Computed properties of Sc2NiB4 (Ibam)

This crystal was modelled from Sc2FeC4 (Ibam; itself a constructed crystal) by replacing Fe by Ni, then replacing C by B.

Method
r2SCAN: meta-GGA DFT (VASP), gave the structure
PBEsol: plane-wave DFT (VASP), relaxed for itself
SevenNet-l3i5: machine-learned potential, relaxed for itself
BEEF-vdW: plane-wave DFT (VASP), at the r2SCAN geometry

Computing times, on virtual CPUs of a shared AMD EPYC server
Method | k-points | One run
r2SCAN (VASP) | 8×8×8 | 12 min on 16 CPUs
PBEsol (VASP) | 8×8×8 | 3.2 min on 12 CPUs
BEEF-vdW (VASP) | 8×8×8 | 7.2 min on 6 CPUs
SevenNet-l3i5 | n/a | under 1 s on 1 CPU
One run is the wall time to compute the 14-atom cell from scratch, at fixed geometry with those k-points, plus any analysis of its bands, orbitals and charges, which differs between methods.

A machine-learned potential finds that this structure, once disturbed, distorts and gains at least 604 meV per atom. The properties listed below are for a state with no moment on Ni. BEEF-vdW is a GGA with nonlocal correlation for dispersion forces, fitted with surface chemistry in mind. The density of states is a broadened average over interpolated bands, and can be 20% or more from the value at the Fermi level itself.

Structure
The crystal is orthorhombic, Ibam (No. 72), with a = 7.561 Å, b = 9.808 Å, c = 4.850 Å. Its sites are B 8j (0.139, 0.358, 0), 8j (0.333, 0.409, 0); Sc 8j (0.322, 0.135, 0); Ni 4a (0, 0, 1/4).

Properties
Formation energy (eV/atom): r2SCAN gives −0.078, PBEsol gives −0.016, SevenNet-l3i5 gives −0.121
Volume per atom (Å³): r2SCAN gives 12.85, PBEsol gives 12.32, SevenNet-l3i5 gives 12.28
Density of states within 0.4 eV of E_F (states/eV per atom): r2SCAN gives 0.42, PBEsol gives 0.46, BEEF-vdW gives 0.46

It has no band gap in r2SCAN, and the states at the Fermi level are mainly B p, Sc d and Ni d.

Stability
At 0 K, SevenNet-l3i5 finds almost no stiffness against one strain.